Relaxed point defects in CoFeP2 (P21/m)

Each is one defect in a periodic cell, named by the atoms that it adds and removes. Nearby atoms may have rearranged, and its site needn't be the most stable one. Unless it was free, the lattice is the bulk crystal's, which may come from another functional.

One interstitial H atom (Co12Fe12HP24, net moment 0.2 μB), relaxed in r2SCAN with the lattice free:
49
Lattice="4.9801 -3.2256 5.5868 -9.9856 0.0005 -0.0117 0.0005 -9.6765 -0.0002" pbc="T T T"
P -8.441 -4.028 0.345
P -3.423 -7.253 0.409
P -8.42 -7.238 0.413
P -3.418 -4.021 0.411
P -8.405 -0.806 0.416
P -3.435 -0.798 0.408
Co -5.022 -8.864 1.105
Co -0.021 -8.866 1.125
Co -5.014 -5.643 1.123
Co -0.03 -5.639 1.118
Co -5.018 -2.406 1.116
Co -0.029 -2.407 1.124
Fe -7.513 -8.858 1.642
Fe -2.523 -8.867 1.637
Fe -2.519 -5.64 1.641
Fe -7.523 -2.459 1.642
Fe -2.521 -2.4 1.649
Fe -7.521 -5.591 1.65
P -6.002 -10.478 2.318
P -1.003 -10.468 2.332
P -1.002 -7.257 2.32
P -6.006 -7.249 2.316
P -1.008 -4.025 2.323
H 2.025 -4.017 2.34
P -5.884 -4.023 2.356
P -4.047 -8.867 3.198
P 0.978 -8.863 3.227
P 0.932 -5.671 3.239
P -4.011 -5.644 3.221
P -4.003 -2.4 3.236
P 0.932 -2.376 3.237
Fe 2.483 -10.499 3.897
Fe -2.507 -10.439 3.908
Fe -2.513 -7.279 3.881
Fe 2.478 -7.234 3.9
Fe -2.502 -4.036 3.904
Fe 2.501 -4.021 3.89
Co -5.004 -10.474 4.425
Co -0.013 -10.455 4.445
Co -5.018 -7.25 4.406
Co -0.015 -7.27 4.448
Co -4.993 -4.024 4.438
Co -0.002 -4.023 4.422
P -1.611 -12.08 5.131
P 3.402 -12.085 5.147
P 3.378 -8.867 5.131
P -1.597 -5.655 5.132
P 3.393 -5.638 5.144
P -1.593 -8.855 5.153
